Relaxed structures from a DFT study of gaseous GaCl2(OH2); name: aquadichlorogallium

They can include metastable forms and fragments. An ion may have rearranged or come apart. Learned potentials proposed many of the starting structures.

The neutral form of GaCl2(OH2) (2 Cl, 1 Ga, 2 H and 1 O atoms, doublet), relaxed in ωB97X-D3(BJ):
6
pbc="F F F"
Ga 0.472 -0.093 -1.191
Cl 0.583 -2.163 -0.477
Cl 1.879 1.292 -0.234
O -1.068 0.381 0.266
H -0.659 1.019 0.869
H -1.208 -0.435 0.766

The cation of GaCl2(OH2) (2 Cl, 1 Ga, 2 H and 1 O atoms, charge +1, singlet), relaxed in ωB97X-D3(BJ):
6
pbc="F F F"
Ga 0.324 -0.156 -0.91
Cl -0.103 -2.123 -1.324
Cl 1.121 1.632 -1.532
O -0.326 0.157 0.915
H -0.257 1.002 1.385
H -0.759 -0.512 1.466

The anion of GaCl2(OH2) (2 Cl, 1 Ga, 2 H and 1 O atoms, charge -1, singlet), relaxed in ωB97X-D3(BJ):
6
pbc="F F F"
Ga 1.723 -0.528 -1.748
Cl 0.039 -1.88 -0.754
Cl 1.246 1.488 -0.582
O -1.281 0.391 1.316
H -0.611 0.967 0.921
H -1.115 -0.439 0.847
